Relaxed surfaces of Pr2Ni12Ge7 (P-6)

Miller indices refer to the conventional cell with roughly a = 9.4 Å, c = 3.8 Å. A slab's termination, or an adsorbate's site, needn't be the most stable one. Unless it was free, the lattice is the bulk crystal's, which may come from another functional.

A (10-10) slab (14 Ge, 24 Ni and 4 Pr atoms), relaxed in RPBE with the first 21 atoms held:
42
Lattice="3.8946 0 0 0 9.562 0 0 0 30.8684" pbc="T T F"
Ge 0 3.041 6.679
Ge 0 0.008 6.912
Ni 1.947 1.415 7.046
Ni 1.947 8.328 7.094
Ni 0 5.361 7.268
Ni 1.947 3.756 7.968
Ge 1.947 6.254 8.28
Ni 0 7.695 8.634
Ni 0 1.784 8.713
Ni 1.947 0.04 9.321
Ge 1.947 2.367 10.019
Pr 0 4.781 10.27
Ni 1.947 7.323 10.551
Ge 0 8.838 10.723
Ni 0 1.66 11.228
Ni 1.947 3.267 12.332
Ge 1.947 5.77 12.487
Ni 0 7.171 12.494
Pr 1.947 0 13.031
Ni 0 4.733 13.473
Ge 0 2.36 13.557
Ge 0 7.924 14.808
Ni 1.947 6.183 14.923
Ni 1.947 3.325 15.009
Ni 0 0.717 15.369
Ge 0 4.787 15.787
Ni 1.947 8.536 16.216
Ge 1.947 1.405 16.585
Ni 0 6.821 16.904
Ni 0 2.781 16.955
Ni 1.947 4.844 17.428
Ge 1.947 7.157 18.301
Pr 0 0.007 18.618
Ni 1.947 2.549 18.817
Ge 0 4.074 18.937
Ni 0 6.403 19.484
Ni 0 2.338 20.572
Ni 1.947 7.988 20.657
Ge 1.947 1.111 20.996
Pr 1.947 4.719 21.229
Ni 0 9.47 21.539
Ge 0 7.104 21.793

A (10-10) slab (14 Ge, 24 Ni and 4 Pr atoms), relaxed in RPBE with the first 21 atoms held:
42
Lattice="3.8946 0 0 0 9.562 0 0 0 30.8684" pbc="T T F"
Ge 0 7.105 6.565
Ni 0 9.468 6.83
Pr 1.947 4.719 7.118
Ge 1.947 1.111 7.365
Ni 1.947 7.984 7.71
Ni 0 2.337 7.784
Ni 0 6.41 8.875
Ge 0 4.083 9.405
Ni 1.947 2.552 9.534
Pr 0 0.006 9.752
Ge 1.947 7.148 10.069
Ni 1.947 4.837 10.931
Ni 0 2.797 11.377
Ni 0 6.813 11.46
Ge 1.947 1.425 11.782
Ni 1.947 8.534 12.159
Ge 0 4.781 12.577
Ni 0 0.731 12.998
Ni 1.947 3.327 13.352
Ni 1.947 6.178 13.449
Ge 0 7.926 13.557
Ge 0 2.4 14.748
Ni 0 4.785 14.906
Pr 1.947 0.011 15.344
Ge 1.947 5.812 15.906
Ni 0 7.216 15.919
Ni 1.947 3.315 16.012
Ni 0 1.734 17.029
Ge 0 8.894 17.695
Ni 1.947 7.303 17.874
Pr 0 4.801 18.146
Ge 1.947 2.344 18.279
Ni 1.947 0.025 19.079
Ni 0 1.733 19.587
Ni 0 7.69 19.765
Ge 1.947 6.248 20.138
Ni 1.947 3.726 20.375
Ni 0 5.322 21.106
Ni 1.947 1.405 21.303
Ni 1.947 8.331 21.301
Ge 0 0.009 21.476
Ge 0 2.993 21.643

A (10-10) slab with H added as an adsorbate (28 Ge, 1 H, 48 Ni and 8 Pr atoms), relaxed in RPBE with the first 42 atoms held:
85
Lattice="7.7892 0 0 0 9.562 0 0 0 30.8684" pbc="T T F"
Ge 0 3.041 6.679
Ge 3.895 3.041 6.679
Ge 0 0.008 6.912
Ge 3.895 0.008 6.912
Ni 1.947 1.415 7.046
Ni 5.842 1.415 7.046
Ni 1.947 8.328 7.094
Ni 5.842 8.328 7.094
Ni 0 5.361 7.268
Ni 3.895 5.361 7.268
Ni 1.947 3.756 7.968
Ni 5.842 3.756 7.968
Ge 1.947 6.254 8.28
Ge 5.842 6.254 8.28
Ni 0 7.695 8.634
Ni 3.895 7.695 8.634
Ni 0 1.784 8.713
Ni 3.895 1.784 8.713
Ni 1.947 0.04 9.321
Ni 5.842 0.04 9.321
Ge 1.947 2.367 10.019
Ge 5.842 2.367 10.019
Pr 0 4.781 10.27
Pr 3.895 4.781 10.27
Ni 1.947 7.323 10.551
Ni 5.842 7.323 10.551
Ge 0 8.838 10.723
Ge 3.895 8.838 10.723
Ni 0 1.66 11.228
Ni 3.895 1.66 11.228
Ni 1.947 3.267 12.332
Ni 5.842 3.267 12.332
Ge 1.947 5.77 12.487
Ge 5.842 5.77 12.487
Ni 0 7.171 12.494
Ni 3.895 7.171 12.494
Pr 1.947 0 13.031
Pr 5.842 0 13.031
Ni 0 4.733 13.473
Ni 3.895 4.733 13.473
Ge 0 2.36 13.557
Ge 3.895 2.36 13.557
Ge 0 7.919 14.804
Ge 3.895 7.928 14.808
Ni 1.955 6.173 14.923
Ni 5.834 6.173 14.923
Ni 1.942 3.316 15.015
Ni 5.847 3.316 15.015
Ni 0 0.716 15.368
Ni 3.895 0.727 15.373
Ge 0 4.787 15.792
Ge 3.895 4.76 15.792
Ni 1.947 8.533 16.208
Ni 5.843 8.533 16.208
Ge 1.948 1.403 16.596
Ge 5.841 1.403 16.596
Ni 0 6.822 16.895
Ni 3.895 6.806 16.891
Ni 0 2.776 16.952
Ni 3.895 2.775 17.001
Ni 1.946 4.826 17.438
Ni 5.843 4.826 17.438
Ge 1.938 7.142 18.29
Ge 5.851 7.142 18.29
Pr 0 0.029 18.631
Pr 3.895 9.539 18.597
Ni 1.938 2.532 18.841
Ni 5.851 2.532 18.841
Ge 0 4.016 18.968
Ge 3.895 4.071 18.979
Ni 0 6.364 19.466
Ni 3.895 6.409 19.468
Ni 3.895 2.304 20.565
Ni 1.949 7.953 20.64
Ni 5.841 7.953 20.64
Ni 0 2.414 20.782
Ge 1.942 1.074 20.962
Ge 5.847 1.074 20.962
Pr 1.929 4.708 21.288
Pr 5.86 4.708 21.288
Ni 0 9.429 21.503
Ni 3.895 9.449 21.511
Ge 0 7.093 21.777
Ge 3.895 7.093 21.783
H 0 3.447 22.028

A (10-10) slab with H added as an adsorbate (28 Ge, 1 H, 48 Ni and 8 Pr atoms), relaxed in RPBE with the first 42 atoms held:
85
Lattice="7.7892 0 0 0 9.562 0 0 0 30.8684" pbc="T T F"
Ge 0 3.041 6.679
Ge 3.895 3.041 6.679
Ge 0 0.008 6.912
Ge 3.895 0.008 6.912
Ni 1.947 1.415 7.046
Ni 5.842 1.415 7.046
Ni 1.947 8.328 7.094
Ni 5.842 8.328 7.094
Ni 0 5.361 7.268
Ni 3.895 5.361 7.268
Ni 1.947 3.756 7.968
Ni 5.842 3.756 7.968
Ge 1.947 6.254 8.28
Ge 5.842 6.254 8.28
Ni 0 7.695 8.634
Ni 3.895 7.695 8.634
Ni 0 1.784 8.713
Ni 3.895 1.784 8.713
Ni 1.947 0.04 9.321
Ni 5.842 0.04 9.321
Ge 1.947 2.367 10.019
Ge 5.842 2.367 10.019
Pr 0 4.781 10.27
Pr 3.895 4.781 10.27
Ni 1.947 7.323 10.551
Ni 5.842 7.323 10.551
Ge 0 8.838 10.723
Ge 3.895 8.838 10.723
Ni 0 1.66 11.228
Ni 3.895 1.66 11.228
Ni 1.947 3.267 12.332
Ni 5.842 3.267 12.332
Ge 1.947 5.77 12.487
Ge 5.842 5.77 12.487
Ni 0 7.171 12.494
Ni 3.895 7.171 12.494
Pr 1.947 0 13.031
Pr 5.842 0 13.031
Ni 0 4.733 13.473
Ni 3.895 4.733 13.473
Ge 0 2.36 13.557
Ge 3.895 2.36 13.557
Ge 0 7.919 14.81
Ge 3.895 7.924 14.815
Ni 1.95 6.174 14.931
Ni 5.839 6.174 14.931
Ni 1.947 3.325 15.009
Ni 5.842 3.325 15.009
Ni 0 0.719 15.366
Ni 3.895 0.725 15.373
Ge 0 4.778 15.787
Ge 3.895 4.773 15.789
Ni 1.944 8.532 16.219
Ni 5.845 8.532 16.219
Ge 1.945 1.416 16.583
Ge 5.844 1.416 16.583
Ni 0 6.809 16.907
Ni 3.895 6.806 16.912
Ni 0 2.786 16.973
Ni 3.895 2.785 16.995
Ni 1.943 4.835 17.435
Ni 5.846 4.835 17.435
Ge 1.943 7.144 18.306
Ge 5.847 7.144 18.306
Pr 3.895 9.545 18.56
Pr 0 9.554 18.584
Ni 1.931 2.552 18.83
Ni 5.858 2.552 18.83
Ge 0 4.066 18.979
Ge 3.895 4.104 18.958
Ni 0 6.413 19.508
Ni 3.895 6.44 19.508
Ni 3.895 2.357 20.553
Ni 0 2.35 20.692
Ni 1.935 8.029 20.662
Ni 5.854 8.029 20.662
Ge 1.987 1.05 20.85
Ge 5.802 1.05 20.85
Pr 1.949 4.787 21.244
Pr 5.84 4.787 21.244
Ni 3.895 9.476 21.532
Ni 0 0.019 21.64
Ge 3.895 7.136 21.819
Ge 0 7.171 21.809
H 0 1.644 22.16

A (10-10) slab with CH3 added as an adsorbate (1 C, 28 Ge, 3 H, 48 Ni and 8 Pr atoms), relaxed in RPBE with the first 42 atoms held:
88
Lattice="7.7892 0 0 0 9.562 0 0 0 30.8684" pbc="T T F"
Ge 0 3.041 6.679
Ge 3.895 3.041 6.679
Ge 0 0.008 6.912
Ge 3.895 0.008 6.912
Ni 1.947 1.415 7.046
Ni 5.842 1.415 7.046
Ni 1.947 8.328 7.094
Ni 5.842 8.328 7.094
Ni 0 5.361 7.268
Ni 3.895 5.361 7.268
Ni 1.947 3.756 7.968
Ni 5.842 3.756 7.968
Ge 1.947 6.254 8.28
Ge 5.842 6.254 8.28
Ni 0 7.695 8.634
Ni 3.895 7.695 8.634
Ni 0 1.784 8.713
Ni 3.895 1.784 8.713
Ni 1.947 0.04 9.321
Ni 5.842 0.04 9.321
Ge 1.947 2.367 10.019
Ge 5.842 2.367 10.019
Pr 0 4.781 10.27
Pr 3.895 4.781 10.27
Ni 1.947 7.323 10.551
Ni 5.842 7.323 10.551
Ge 0 8.838 10.723
Ge 3.895 8.838 10.723
Ni 0 1.66 11.228
Ni 3.895 1.66 11.228
Ni 1.947 3.267 12.332
Ni 5.842 3.267 12.332
Ge 1.947 5.77 12.487
Ge 5.842 5.77 12.487
Ni 0 7.171 12.494
Ni 3.895 7.171 12.494
Pr 1.947 0 13.031
Pr 5.842 0 13.031
Ni 0 4.733 13.473
Ni 3.895 4.733 13.473
Ge 0 2.36 13.557
Ge 3.895 2.36 13.557
Ge 0 7.92 14.803
Ge 3.895 7.928 14.81
Ni 1.954 6.171 14.926
Ni 5.835 6.171 14.926
Ni 1.943 3.324 15.015
Ni 5.846 3.324 15.015
Ni 0 0.718 15.367
Ni 3.895 0.727 15.375
Ge 0 4.78 15.791
Ge 3.895 4.764 15.793
Ni 1.946 8.534 16.209
Ni 5.843 8.534 16.209
Ge 1.947 1.411 16.59
Ge 5.842 1.411 16.59
Ni 0 6.816 16.888
Ni 3.895 6.805 16.895
Ni 0 2.777 16.963
Ni 3.895 2.78 17.003
Ni 1.935 4.823 17.45
Ni 5.854 4.823 17.45
Ge 1.938 7.143 18.288
Ge 5.851 7.143 18.288
Pr 0 0.028 18.616
Pr 3.895 9.542 18.576
Ni 1.938 2.533 18.851
Ni 5.852 2.533 18.851
Ge 0 3.996 18.989
Ge 3.895 4.077 18.98
Ni 0 6.343 19.449
Ni 3.895 6.416 19.478
Ni 3.895 2.323 20.586
Ni 1.968 7.968 20.623
Ni 5.821 7.968 20.623
Ge 1.946 1.062 20.91
Ge 5.843 1.062 20.91
Ni 0 2.473 20.894
Pr 1.929 4.714 21.286
Pr 5.86 4.714 21.286
Ni 3.895 9.449 21.512
Ni 0 9.459 21.482
Ge 0 7.145 21.723
Ge 3.895 7.086 21.802
C 0 3.299 22.822
H 0 4.39 23.106
H 0.867 2.876 23.36
H 6.922 2.876 23.36

A (10-10) slab with CH3 added as an adsorbate (1 C, 28 Ge, 3 H, 48 Ni and 8 Pr atoms), relaxed in RPBE with the first 42 atoms held:
88
Lattice="7.7892 0 0 0 9.562 0 0 0 30.8684" pbc="T T F"
Ge 0 3.041 6.679
Ge 3.895 3.041 6.679
Ge 0 0.008 6.912
Ge 3.895 0.008 6.912
Ni 1.947 1.415 7.046
Ni 5.842 1.415 7.046
Ni 1.947 8.328 7.094
Ni 5.842 8.328 7.094
Ni 0 5.361 7.268
Ni 3.895 5.361 7.268
Ni 1.947 3.756 7.968
Ni 5.842 3.756 7.968
Ge 1.947 6.254 8.28
Ge 5.842 6.254 8.28
Ni 0 7.695 8.634
Ni 3.895 7.695 8.634
Ni 0 1.784 8.713
Ni 3.895 1.784 8.713
Ni 1.947 0.04 9.321
Ni 5.842 0.04 9.321
Ge 1.947 2.367 10.019
Ge 5.842 2.367 10.019
Pr 0 4.781 10.27
Pr 3.895 4.781 10.27
Ni 1.947 7.323 10.551
Ni 5.842 7.323 10.551
Ge 0 8.838 10.723
Ge 3.895 8.838 10.723
Ni 0 1.66 11.228
Ni 3.895 1.66 11.228
Ni 1.947 3.267 12.332
Ni 5.842 3.267 12.332
Ge 1.947 5.77 12.487
Ge 5.842 5.77 12.487
Ni 0 7.171 12.494
Ni 3.895 7.171 12.494
Pr 1.947 0 13.031
Pr 5.842 0 13.031
Ni 0 4.733 13.473
Ni 3.895 4.733 13.473
Ge 0 2.36 13.557
Ge 3.895 2.36 13.557
Ge 0 7.923 14.805
Ge 3.895 7.925 14.809
Ni 1.951 6.177 14.92
Ni 5.838 6.177 14.92
Ni 1.948 3.321 15.014
Ni 5.841 3.321 15.015
Ni 0 0.72 15.371
Ni 3.895 0.723 15.373
Ge 0 4.778 15.788
Ge 3.895 4.774 15.791
Ni 1.948 8.532 16.215
Ni 5.841 8.532 16.215
Ge 1.951 1.407 16.591
Ge 5.838 1.407 16.592
Ni 0 6.816 16.887
Ni 3.894 6.81 16.898
Ni 0 2.774 16.963
Ni 3.895 2.788 16.995
Ni 1.947 4.82 17.435
Ni 5.843 4.82 17.436
Ge 1.947 7.134 18.292
Ge 5.841 7.133 18.292
Pr 3.895 9.555 18.606
Pr 7.788 9.554 18.61
Ni 1.96 2.533 18.828
Ni 5.83 2.535 18.828
Ge 0.002 4.042 18.956
Ge 3.894 4.072 19.01
Ni 0 6.347 19.443
Ni 3.894 6.399 19.483
Ni 0.001 2.27 20.522
Ni 3.893 2.327 20.605
Ni 1.986 7.973 20.635
Ni 5.802 7.974 20.632
Ge 1.964 1.065 20.975
Ge 5.826 1.073 20.98
Pr 1.849 4.636 21.419
Pr 5.946 4.632 21.411
Ni 3.896 9.42 21.546
Ni 7.788 9.49 21.528
Ge 7.787 7.179 21.669
Ge 3.896 7.028 21.796
C 0.035 4.125 23.368
H 0.222 3.056 23.566
H 6.901 4.373 23.938
H 0.802 4.701 23.934

A (10-10) slab with CH3 added as an adsorbate (1 C, 28 Ge, 3 H, 48 Ni and 8 Pr atoms), relaxed in RPBE with the first 42 atoms held:
88
Lattice="7.7892 0 0 0 9.562 0 0 0 30.8684" pbc="T T F"
Ge 0 7.105 6.565
Ge 3.895 7.105 6.565
Ni 0 9.468 6.83
Ni 3.895 9.468 6.83
Pr 1.947 4.719 7.118
Pr 5.842 4.719 7.118
Ge 1.947 1.111 7.365
Ge 5.842 1.111 7.365
Ni 1.947 7.984 7.71
Ni 5.842 7.984 7.71
Ni 0 2.337 7.784
Ni 3.895 2.337 7.784
Ni 0 6.41 8.875
Ni 3.895 6.41 8.875
Ge 0 4.083 9.405
Ge 3.895 4.083 9.405
Ni 1.947 2.552 9.534
Ni 5.842 2.552 9.534
Pr 0 0.006 9.752
Pr 3.895 0.006 9.752
Ge 1.947 7.148 10.069
Ge 5.842 7.148 10.069
Ni 1.947 4.837 10.931
Ni 5.842 4.837 10.931
Ni 0 2.797 11.377
Ni 3.895 2.797 11.377
Ni 0 6.813 11.46
Ni 3.895 6.813 11.46
Ge 1.947 1.425 11.782
Ge 5.842 1.425 11.782
Ni 1.947 8.534 12.159
Ni 5.842 8.534 12.159
Ge 0 4.781 12.577
Ge 3.895 4.781 12.577
Ni 0 0.731 12.998
Ni 3.895 0.731 12.998
Ni 1.947 3.327 13.352
Ni 5.842 3.327 13.352
Ni 1.947 6.178 13.449
Ni 5.842 6.178 13.449
Ge 0 7.926 13.557
Ge 3.895 7.926 13.557
Ge 0 2.356 14.845
Ge 3.895 2.391 14.754
Ni 0 4.727 14.902
Ni 3.895 4.752 14.901
Pr 1.957 0.008 15.322
Pr 5.833 0.008 15.322
Ni 0 7.137 15.812
Ge 1.958 5.759 15.9
Ge 5.831 5.759 15.9
Ni 3.895 7.198 15.908
Ni 1.938 3.269 16.054
Ni 5.851 3.269 16.054
Ni 3.895 1.752 17.034
Ni 0 1.625 17.194
Ge 0 8.721 17.546
Ge 3.895 8.93 17.684
Ni 2.002 7.305 17.835
Ni 5.787 7.305 17.835
Pr 0 4.83 18.14
Pr 3.895 4.788 18.15
Ge 1.977 2.372 18.396
Ge 5.812 2.372 18.396
Ni 1.675 0.042 19.002
Ni 6.114 0.042 19.002
Ni 3.895 1.209 19.476
Ni 0 7.67 19.708
Ni 0 2.079 19.78
Ni 3.895 7.823 19.769
Ge 1.967 6.308 20.113
Ge 5.822 6.308 20.113
Ni 1.835 3.845 20.457
Ni 5.954 3.845 20.457
Ni 3.895 5.364 21.055
Ni 0 5.521 21.145
Ge 0 0.108 21.193
Ni 2.034 1.418 21.189
Ni 5.755 1.418 21.189
Ge 3.895 2.99 21.283
Ni 1.931 8.385 21.265
Ni 5.859 8.385 21.265
Ge 3.895 9.533 21.734
Ge 0 3.227 21.912
C 0 2.956 23.9
H 0 1.887 24.142
H 0.898 3.432 24.312
H 6.891 3.432 24.312

A (10-10) slab (28 Ge, 48 Ni and 8 Pr atoms), relaxed in RPBE with the first 42 atoms held:
84
Lattice="7.7892 0 0 0 9.562 0 0 0 30.8684" pbc="T T F"
Ge 0 7.105 6.565
Ge 3.895 7.105 6.565
Ni 0 9.468 6.83
Ni 3.895 9.468 6.83
Pr 1.947 4.719 7.118
Pr 5.842 4.719 7.118
Ge 1.947 1.111 7.365
Ge 5.842 1.111 7.365
Ni 1.947 7.984 7.71
Ni 5.842 7.984 7.71
Ni 0 2.337 7.784
Ni 3.895 2.337 7.784
Ni 0 6.41 8.875
Ni 3.895 6.41 8.875
Ge 0 4.083 9.405
Ge 3.895 4.083 9.405
Ni 1.947 2.552 9.534
Ni 5.842 2.552 9.534
Pr 0 0.006 9.752
Pr 3.895 0.006 9.752
Ge 1.947 7.148 10.069
Ge 5.842 7.148 10.069
Ni 1.947 4.837 10.931
Ni 5.842 4.837 10.931
Ni 0 2.797 11.377
Ni 3.895 2.797 11.377
Ni 0 6.813 11.46
Ni 3.895 6.813 11.46
Ge 1.947 1.425 11.782
Ge 5.842 1.425 11.782
Ni 1.947 8.534 12.159
Ni 5.842 8.534 12.159
Ge 0 4.781 12.577
Ge 3.895 4.781 12.577
Ni 0 0.731 12.998
Ni 3.895 0.731 12.998
Ni 1.947 3.327 13.352
Ni 5.842 3.327 13.352
Ni 1.947 6.178 13.449
Ni 5.842 6.178 13.449
Ge 0 7.926 13.557
Ge 3.895 7.926 13.557
Ge 3.895 2.401 14.743
Ge 0 2.38 14.79
Ni 0 4.758 14.905
Ni 3.895 4.775 14.905
Pr 1.954 0.009 15.333
Pr 5.835 0.009 15.333
Ge 1.956 5.792 15.904
Ge 5.834 5.792 15.904
Ni 0 7.174 15.857
Ni 3.895 7.219 15.932
Ni 1.943 3.3 16.032
Ni 5.846 3.3 16.032
Ni 3.895 1.76 17.018
Ni 0 1.667 17.086
Ge 0 8.789 17.607
Ge 3.895 8.939 17.714
Ni 1.984 7.307 17.86
Ni 5.805 7.307 17.86
Pr 0 4.822 18.142
Pr 3.895 4.8 18.163
Ge 1.968 2.356 18.328
Ge 5.821 2.356 18.328
Ni 1.752 0.027 19.058
Ni 6.037 0.027 19.058
Ni 3.895 1.343 19.505
Ni 0 1.948 19.638
Ni 0 7.662 19.74
Ni 3.895 7.791 19.786
Ge 1.948 6.29 20.141
Ge 5.841 6.29 20.141
Ni 1.866 3.808 20.405
Ni 5.923 3.808 20.405
Ni 3.895 5.337 21.06
Ni 0 5.424 21.189
Ge 0 0.071 21.272
Ni 1.976 1.439 21.265
Ni 5.813 1.439 21.265
Ni 1.947 8.376 21.295
Ni 5.842 8.376 21.295
Ge 3.895 2.978 21.356
Ge 3.895 0.011 21.7
Ge 0 3.063 21.767
